Relaxed point defects in Ag2HgSiSe4 (I-42m)

Each is one defect in a periodic cell, named by the atoms that it adds and removes. Nearby atoms may have rearranged, and its site needn't be the most stable one. Unless it was free, the lattice is the bulk crystal's, which may come from another functional.

One interstitial Co atom (Ag12CoHg6Se24Si6, charge +3, atomic moments summing to 3.5 μB), loosely relaxed in r2SCAN+rVV10:
49
Lattice="2.9114 -8.7343 -5.9948 2.9114 8.7343 -5.9948 8.7343 -2.9114 5.9948" pbc="T T T"
Ag 5.954 -2.816 -8.874
Se 7.148 -4.668 -7.489
Se 7.048 1.208 -7.463
Se 4.456 4.425 -7.366
Se 4.484 -1.343 -7.326
Se 10.265 -1.261 -7.334
Hg 3.165 2.506 -6.09
Si 5.759 -5.743 -6.004
Hg 8.612 -3.049 -6.036
Si 5.848 -0.114 -5.974
Si 11.61 0.019 -5.986
Si 5.756 5.693 -5.953
Hg 8.563 2.724 -5.926
Se 4.529 7.125 -4.655
Se 4.598 -4.367 -4.619
Se 7.309 -1.191 -4.601
Se 13.05 -1.119 -4.635
Se 10.425 1.357 -4.562
Se 7.106 -6.867 -4.477
Se 10.517 -4.262 -4.542
Se 4.671 1.158 -4.465
Se 7.203 4.609 -4.549
Ag 5.887 -8.726 -3.064
Ag 6.234 -2.959 -3.095
Ag 6.077 2.852 -3.051
Ag 3.067 -5.661 -2.977
Ag 8.97 -5.573 -2.97
Ag 11.95 -2.686 -2.929
Ag 8.66 0.369 -2.907
Ag 3.008 0.023 -2.788
Se 9.959 -7.502 -1.497
Se 4.176 -1.977 -1.539
Se 9.97 4.258 -1.523
Se 9.89 -1.652 -1.418
Se 1.591 1.647 -1.374
Se 7.413 -4.362 -1.296
Se 7.32 1.652 -1.042
Hg 11.538 5.811 -0.053
Hg 11.459 -5.918 -0.021
Si 8.71 -3.072 0.045
Hg 4.779 -0.066 -0.006
Co 8.812 0.048 0.03
Si 8.741 3.101 0.043
Se 7.434 -1.56 1.213
Se 10.119 1.721 1.28
Se 10.121 -4.14 1.459
Ag 8.811 0.053 2.931
Ag 8.84 -5.762 3.028
Ag 5.854 -2.63 3.038

One interstitial Co atom (Ag12CoHg6Se24Si6, charge +1, atomic moments summing to 1.9 μB), loosely relaxed in r2SCAN+rVV10:
49
Lattice="2.9114 -8.7343 -5.9948 2.9114 8.7343 -5.9948 8.7343 -2.9114 5.9948" pbc="T T T"
Ag 6.1 -2.823 -8.741
Se 6.998 1.181 -7.494
Se 4.433 -1.348 -7.41
Se 10.243 -1.285 -7.353
Se 4.532 4.376 -7.406
Hg 8.64 -3.086 -6.062
Hg 3.007 2.59 -6.087
Si 5.843 -5.869 -6.045
Si 5.803 -0.139 -6.046
Si 11.612 -0.053 -6.013
Si 5.768 5.675 -5.994
Hg 8.552 2.598 -5.913
Se 4.654 -4.43 -4.74
Se 4.547 7.074 -4.65
Se 7.157 -7.022 -4.555
Se 7.174 -1.307 -4.649
Se 13 -1.25 -4.643
Se 4.694 1.224 -4.577
Se 10.525 1.347 -4.562
Se 7.21 4.589 -4.578
Se 10.477 -4.271 -4.525
Ag 8.397 0.591 -3.309
Ag 5.855 -8.717 -3.092
Ag 3.059 -5.696 -3.145
Ag 8.868 -5.616 -3.054
Ag 2.888 0.1 -3.095
Ag 5.986 -2.905 -2.988
Ag 6.302 2.663 -3.008
Ag 11.759 -2.531 -2.759
Se 4.021 -1.822 -1.557
Se 9.605 -1.652 -1.579
Se 9.913 -7.56 -1.55
Se 4.336 3.935 -1.538
Se 9.876 4.205 -1.527
Se 7.269 -4.441 -1.361
Se 1.606 1.544 -1.366
Se 7.513 1.44 -0.99
Hg 11.464 -6.001 -0.098
Si 8.6 -3.103 -0.116
Hg 11.528 5.682 -0.052
Hg 5.292 -0.226 0.037
Si 8.721 3.071 0.097
Co 9.209 0.035 0.266
Se 7.494 -1.537 1.204
Se 10.019 -4.184 1.308
Se 10.149 1.855 1.429
Ag 5.86 -2.596 2.95
Ag 8.914 0.064 2.993
Ag 8.883 -5.718 3.124

One interstitial Co atom (Ag12CoHg6Se24Si6, charge -1, atomic moments summing to 1.9 μB), loosely relaxed in r2SCAN+rVV10:
49
Lattice="2.9114 -8.7343 -5.9948 2.9114 8.7343 -5.9948 8.7343 -2.9114 5.9948" pbc="T T T"
Ag 5.83 -2.509 -9.124
Ag 5.889 2.76 -8.825
Se 6.935 -4.393 -7.49
Se 10.27 -1.22 -7.367
Se 7.207 0.97 -7.448
Se 4.434 -1.284 -7.317
Se 4.427 4.387 -7.328
Hg 8.532 2.825 -6.062
Si 5.787 -5.697 -5.96
Hg 8.496 -2.786 -6.008
Si 5.766 -0.009 -5.959
Si 5.761 5.707 -6.013
Si 11.638 -0.053 -5.937
Hg 2.808 -2.918 -5.759
Hg 2.861 2.805 -5.834
Se 10.35 -4.412 -4.749
Se 4.714 7.243 -4.662
Se 10.398 1.322 -4.615
Se 6.982 4.412 -4.569
Se 4.455 -4.548 -4.509
Se 6.854 -1.373 -4.458
Se 12.857 -1.342 -4.491
Se 4.699 1.378 -4.503
Se 7.287 -6.445 -4.449
Ag 6.508 -8.698 -3.519
Ag 8.984 -0.43 -3.368
Ag 5.975 -3.299 -2.752
Ag 11.484 -2.835 -2.829
Ag 3.146 0.19 -2.763
Ag 8.473 5.635 -2.784
Ag 9.534 -5.81 -2.698
Ag 5.902 2.947 -2.478
Se 7.915 1.604 -1.686
Se 4.063 -1.971 -1.585
Se 1.642 1.819 -1.439
Se 10.296 -7.778 -1.262
Se 7.677 -4.503 -1.28
Se 10.158 4.247 -1.348
Se 9.853 -1.622 -1.198
Hg 5.595 -0.156 -0.176
Hg 11.693 -11.463 -0.111
Si 8.834 2.907 -0.045
Si 8.699 -3.058 0.175
Co 6.599 2.146 0.333
Se 7.284 -2.001 1.517
Se 10.04 1.716 1.492
Se 10.157 -4.09 1.591
Ag 7.958 0.356 2.18
Ag 8.829 -5.834 2.993

One interstitial Co atom (Ag12CoHg6Se24Si6, atomic moments summing to 1.1 μB), loosely relaxed in r2SCAN+rVV10:
49
Lattice="2.9114 -8.7343 -5.9948 2.9114 8.7343 -5.9948 8.7343 -2.9114 5.9948" pbc="T T T"
Ag 6.082 -2.811 -8.791
Se 4.472 -1.294 -7.389
Se 10.234 -1.282 -7.362
Se 6.934 1.252 -7.443
Se 4.413 4.286 -7.16
Hg 8.613 -3.239 -6.151
Si 5.782 -5.874 -6.061
Si 5.901 -0.176 -5.979
Si 11.614 -0.057 -6.034
Si 5.739 5.689 -6.024
Hg 8.594 2.639 -5.936
Hg 2.866 2.143 -5.402
Se 4.604 -4.421 -4.754
Se 7.3 -1.419 -4.702
Se 7.114 -6.983 -4.553
Se 13.002 -1.217 -4.618
Se 10.546 1.372 -4.59
Se 7.288 4.704 -4.626
Se 4.573 7.125 -4.635
Se 10.442 -4.242 -4.535
Se 4.955 0.989 -4.273
Ag 2.694 0.092 -3.188
Ag 8.522 0.483 -3.242
Ag 2.925 -5.483 -3.067
Ag 6.497 2.799 -3.077
Ag 5.79 -8.646 -3.014
Ag 8.959 -5.699 -2.996
Ag 5.896 -2.842 -2.995
Ag 11.773 -2.445 -2.683
Se 9.53 -1.661 -1.681
Se 10.001 -7.656 -1.584
Se 3.949 -1.761 -1.585
Se 4.257 3.869 -1.631
Se 9.862 4.231 -1.563
Se 7.245 -4.431 -1.443
Se 1.532 1.538 -1.357
Se 7.483 1.476 -1.013
Hg 11.468 -5.954 -0.204
Si 8.541 -3.068 -0.171
Co 9.441 0.136 -0.107
Hg 5.279 -0.204 0.031
Hg 11.476 5.655 0
Si 8.685 3.108 0.077
Se 7.508 -1.464 1.148
Se 9.907 -4.252 1.252
Se 10.119 1.918 1.335
Ag 9.051 0.018 2.779
Ag 5.951 -2.49 2.954
Ag 8.946 -5.8 3.227

One interstitial Co atom (Ag12CoHg6Se24Si6, charge +2, atomic moments summing to 2.7 μB), loosely relaxed in r2SCAN+rVV10:
49
Lattice="2.9114 -8.7343 -5.9948 2.9114 8.7343 -5.9948 8.7343 -2.9114 5.9948" pbc="T T T"
Ag 6.059 -2.816 -8.761
Se 7.227 -4.74 -7.49
Se 6.997 1.222 -7.457
Se 4.483 4.449 -7.388
Se 4.466 -1.337 -7.347
Se 10.242 -1.234 -7.334
Hg 8.618 -3.007 -6.066
Hg 3.098 2.619 -6.092
Si 5.815 -5.804 -6.014
Si 5.808 -0.081 -5.991
Si 11.6 0.001 -5.98
Si 5.753 5.704 -5.952
Hg 8.559 2.681 -5.927
Se 4.648 -4.388 -4.676
Se 4.499 7.108 -4.655
Se 7.236 -1.198 -4.606
Se 13.043 -1.123 -4.61
Se 7.213 4.618 -4.559
Se 7.129 -6.928 -4.464
Se 10.478 -4.263 -4.525
Se 4.612 1.201 -4.501
Se 10.444 1.364 -4.547
Ag 5.815 -8.724 -3.082
Ag 6.168 -2.948 -3.069
Ag 6.191 2.753 -3.101
Ag 3.094 -5.622 -3.032
Ag 8.937 -5.607 -2.973
Ag 8.565 0.434 -2.996
Ag 11.888 -2.65 -2.902
Ag 2.998 -0.014 -2.856
Se 9.946 -7.536 -1.5
Se 4.163 -1.94 -1.517
Se 9.931 4.264 -1.505
Se 9.838 -1.643 -1.446
Se 1.628 1.593 -1.364
Se 7.383 -4.361 -1.299
Se 7.348 1.629 -1.01
Hg 11.472 -5.957 -0.064
Si 8.688 -3.078 0.02
Hg 11.515 5.812 -0.046
Hg 4.999 -0.145 0.086
Co 8.909 0.065 0.059
Si 8.741 3.131 0.072
Se 7.47 -1.533 1.24
Se 10.12 1.767 1.346
Se 10.105 -4.157 1.416
Ag 5.824 -2.593 3.012
Ag 8.875 0.051 2.985
Ag 8.826 -5.722 3.055

One interstitial Ni atom (Ag12Hg6NiSe24Si6, charge +2, atomic moments summing to 1.7 μB), loosely relaxed in r2SCAN+rVV10:
49
Lattice="2.9114 -8.7343 -5.9948 2.9114 8.7343 -5.9948 8.7343 -2.9114 5.9948" pbc="T T T"
Ag 5.634 -2.95 -8.914
Se 7.097 -4.556 -7.451
Se 4.541 4.575 -7.46
Se 4.373 -1.237 -7.414
Se 10.171 -1.125 -7.382
Se 6.993 1.242 -7.438
Hg 8.732 -2.974 -6.059
Hg 3.326 2.714 -6.108
Si 5.832 -5.807 -5.999
Si 5.805 -0.099 -6.014
Si 11.603 0.008 -6.014
Hg 8.647 2.709 -6.003
Si 5.786 5.789 -5.96
Se 4.638 -4.48 -4.587
Se 10.505 -4.35 -4.582
Se 7.101 -1.353 -4.627
Se 12.951 -1.218 -4.644
Se 10.41 1.321 -4.56
Se 7.199 4.591 -4.633
Se 4.434 7.004 -4.56
Se 7.143 -7.003 -4.541
Se 4.63 1.152 -4.483
Ag 5.69 -8.663 -3.18
Ag 2.951 -5.739 -3.066
Ag 8.84 -5.607 -3.071
Ag 8.699 0.028 -3.103
Ag 5.845 3.016 -3.094
Ag 5.915 -2.889 -2.893
Ag 11.626 -2.533 -2.863
Ag 2.814 0.095 -2.908
Ag 8.545 6.018 -2.892
Se 9.912 -7.45 -1.493
Se 10.008 4.329 -1.529
Se 4.106 -1.676 -1.441
Se 1.552 1.695 -1.36
Se 7.456 1.713 -1.365
Se 7.424 -4.289 -1.326
Se 9.834 -1.462 -1.182
Hg 11.648 -6.04 -0.097
Si 8.768 3.119 -0.065
Hg 5.522 -0.038 0.01
Hg 11.635 5.791 0.01
Si 8.746 -3.105 0.075
Ni 8.343 0.053 0.131
Se 10.034 1.6 1.118
Se 10.173 -4.247 1.376
Se 7.499 -1.709 1.458
Ag 8.773 -5.723 2.964
Ag 8.81 0.167 2.964

One interstitial Ni atom (Ag12Hg6NiSe24Si6, charge +4, atomic moments summing to 1.7 μB), relaxed in r2SCAN+rVV10:
49
Lattice="2.9114 -8.7343 -5.9948 2.9114 8.7343 -5.9948 8.7343 -2.9114 5.9948" pbc="T T T"
Ag 6.036 -2.843 -8.835
Se 7.069 1.19 -7.467
Se 4.488 4.353 -7.45
Se 4.471 -1.344 -7.413
Se 10.279 -1.264 -7.391
Hg 3.062 2.498 -6.221
Si 5.833 -5.815 -6.063
Hg 8.662 -3.009 -6.067
Si 5.814 -0.117 -6.021
Si 11.603 -0.006 -5.993
Si 5.747 5.61 -5.984
Hg 8.591 2.673 -5.868
Se 4.623 -4.408 -4.75
Se 13.059 -1.152 -4.659
Se 4.494 7.058 -4.725
Se 7.214 -1.25 -4.619
Se 4.621 1.199 -4.566
Se 7.123 -6.955 -4.501
Se 10.516 -4.216 -4.512
Se 10.405 1.262 -4.512
Se 7.149 4.528 -4.53
Ag 5.803 -8.784 -3.103
Ag 3.159 -5.709 -3.052
Ag 6.138 -3.036 -3.084
Ag 8.975 -5.628 -3.011
Ag 8.334 0.474 -2.988
Ag 6.187 2.601 -2.97
Ag 3.031 -0.054 -2.924
Ag 11.869 -2.556 -2.848
Se 4.143 -2.022 -1.568
Se 9.974 4.269 -1.56
Se 9.951 -7.55 -1.527
Se 9.73 -1.617 -1.506
Se 1.668 1.589 -1.454
Se 4.357 4.013 -1.533
Se 7.381 -4.441 -1.337
Se 7.378 1.605 -0.872
Hg 11.456 -5.925 -0.106
Si 8.647 -3.102 -0.02
Hg 4.83 -0.195 0.037
Ni 8.978 0.048 0.096
Si 8.773 3.189 0.071
Se 7.445 -1.519 1.148
Se 10.123 1.771 1.299
Se 10.074 -4.171 1.377
Ag 5.829 -2.653 2.944
Ag 8.851 0.018 2.92
Ag 8.843 -5.796 3.016
Hg 8.652 -2.892 5.877

One interstitial Ni atom (Ag12Hg6NiSe24Si6), loosely relaxed in r2SCAN+rVV10:
49
Lattice="2.9114 -8.7343 -5.9948 2.9114 8.7343 -5.9948 8.7343 -2.9114 5.9948" pbc="T T T"
Ag 8.719 -0.068 -8.971
Ag 5.837 -2.882 -8.86
Se 10.346 -1.343 -7.357
Se 7.05 1.229 -7.401
Se 4.499 4.487 -7.367
Se 7.09 -4.598 -7.343
Se 4.475 -1.325 -7.317
Si 5.838 -0.088 -5.966
Si 11.627 -0.044 -5.972
Si 5.798 5.762 -5.986
Si 5.789 -5.873 -5.939
Hg 8.733 -3.023 -5.929
Hg 8.736 2.701 -5.95
Se 13.107 -1.196 -4.684
Se 4.639 -4.465 -4.554
Se 7.25 -1.217 -4.576
Se 7.255 4.63 -4.638
Se 4.517 7.047 -4.592
Se 7.063 -7.137 -4.548
Se 10.483 -4.497 -4.528
Se 4.558 1.179 -4.546
Se 10.361 1.158 -4.484
Ag 5.602 3.202 -3.326
Ag 8.643 -5.636 -3.114
Ag 11.922 -2.825 -3.109
Ag 3.005 -5.71 -2.964
Ag 5.987 -2.794 -2.971
Ag 2.798 0.119 -2.904
Ag 8.688 0.094 -2.641
Se 10.047 -1.803 -1.524
Se 4.095 -1.684 -1.464
Se 7.183 1.821 -1.531
Se 9.887 4.125 -1.492
Se 9.821 -7.384 -1.429
Se 7.386 -4.227 -1.3
Se 1.498 1.683 -1.334
Hg 11.669 -0.249 -0.082
Hg 5.668 -0.124 -0.078
Hg 11.555 5.613 -0.113
Hg 11.579 -6.022 0.02
Si 8.798 -2.992 0.009
Si 8.636 2.837 -0.013
Ni 8.073 0.688 0.293
Se 10.173 1.595 1.282
Se 10.094 -4.232 1.414
Se 7.754 -1.521 1.406
Ag 5.957 -2.663 2.926
Ag 8.752 -5.822 2.972
Ag 8.811 0.368 3.116

One interstitial Ni atom (Ag12Hg6NiSe24Si6, charge +1, atomic moments summing to 0.9 μB), loosely relaxed in r2SCAN+rVV10:
49
Lattice="2.9114 -8.7343 -5.9948 2.9114 8.7343 -5.9948 8.7343 -2.9114 5.9948" pbc="T T T"
Ag 8.706 -0.075 -8.975
Ag 5.914 -2.904 -8.859
Se 7.123 -4.646 -7.357
Se 10.333 -1.33 -7.352
Se 7.038 1.235 -7.418
Se 4.502 4.51 -7.387
Se 4.503 -1.357 -7.33
Hg 3.049 2.631 -6.14
Si 5.851 -0.096 -5.977
Si 11.623 -0.042 -5.971
Hg 8.709 2.685 -5.951
Si 5.8 5.767 -5.985
Si 5.774 -5.862 -5.943
Hg 8.724 -3.022 -5.95
Se 13.09 -1.198 -4.667
Se 4.629 -4.449 -4.57
Se 7.256 -1.224 -4.582
Se 7.266 4.64 -4.643
Se 4.502 7.06 -4.609
Se 7.052 -7.085 -4.491
Se 10.467 -4.492 -4.501
Se 4.58 1.161 -4.534
Se 10.365 1.183 -4.496
Ag 5.656 3.174 -3.333
Ag 11.938 -2.834 -3.075
Ag 3.004 -5.695 -2.98
Ag 8.661 -5.617 -3.034
Ag 6.008 -2.821 -2.992
Ag 2.815 0.119 -2.895
Ag 8.689 0.096 -2.693
Se 10.056 -1.77 -1.52
Se 4.105 -1.712 -1.492
Se 7.199 1.782 -1.463
Se 9.875 4.115 -1.5
Se 9.846 -7.404 -1.433
Se 7.368 -4.206 -1.268
Se 1.5 1.649 -1.316
Hg 5.483 -0.037 -0.052
Hg 11.503 5.626 -0.082
Hg 11.564 -5.984 0.001
Si 8.805 -2.974 -0.008
Si 8.655 2.886 0.035
Ni 8.162 0.612 0.309
Se 7.62 -1.489 1.331
Se 10.169 1.588 1.255
Se 10.078 -4.189 1.424
Ag 8.748 -5.808 2.957
Ag 5.934 -2.669 2.956
Ag 8.821 0.276 3.102

One interstitial Ni atom (Ag12Hg6NiSe24Si6, charge +3, atomic moments summing to 1 μB), loosely relaxed in r2SCAN+rVV10:
49
Lattice="2.9114 -8.7343 -5.9948 2.9114 8.7343 -5.9948 8.7343 -2.9114 5.9948" pbc="T T T"
Ag 5.653 -2.955 -8.913
Se 7.1 -4.571 -7.464
Se 4.557 4.565 -7.467
Se 4.375 -1.243 -7.43
Se 10.178 -1.141 -7.373
Se 7.008 1.231 -7.436
Hg 3.315 2.718 -6.103
Si 5.835 -5.804 -6
Hg 8.699 -2.989 -6.047
Si 5.791 -0.118 -6.012
Si 11.602 0.027 -6.007
Hg 8.641 2.721 -5.99
Si 5.788 5.8 -5.961
Se 12.948 -1.212 -4.652
Se 4.625 -4.478 -4.593
Se 10.495 -4.339 -4.581
Se 7.104 -1.349 -4.622
Se 10.399 1.327 -4.559
Se 7.196 4.603 -4.633
Se 4.436 7.012 -4.564
Se 7.138 -7.019 -4.548
Se 4.636 1.162 -4.492
Ag 5.703 -8.676 -3.151
Ag 2.966 -5.765 -3.055
Ag 8.828 -5.606 -3.065
Ag 8.702 0.031 -3.093
Ag 5.86 3.012 -3.096
Ag 5.913 -2.887 -2.887
Ag 11.632 -2.53 -2.861
Ag 2.811 0.108 -2.922
Ag 8.553 6.02 -2.89
Se 9.915 -7.444 -1.509
Se 4.1 -1.666 -1.463
Se 10.003 4.339 -1.534
Se 1.551 1.689 -1.364
Se 7.453 1.708 -1.363
Se 7.42 -4.289 -1.327
Se 9.839 -1.462 -1.184
Hg 11.65 -6.021 -0.101
Si 8.753 3.123 -0.06
Hg 5.532 -0.039 -0.004
Hg 11.629 5.789 0.013
Si 8.754 -3.102 0.075
Ni 8.356 0.056 0.125
Se 10.031 1.611 1.119
Se 10.162 -4.264 1.381
Se 7.497 -1.704 1.448
Ag 8.77 -5.736 2.99
Ag 8.822 0.166 2.967
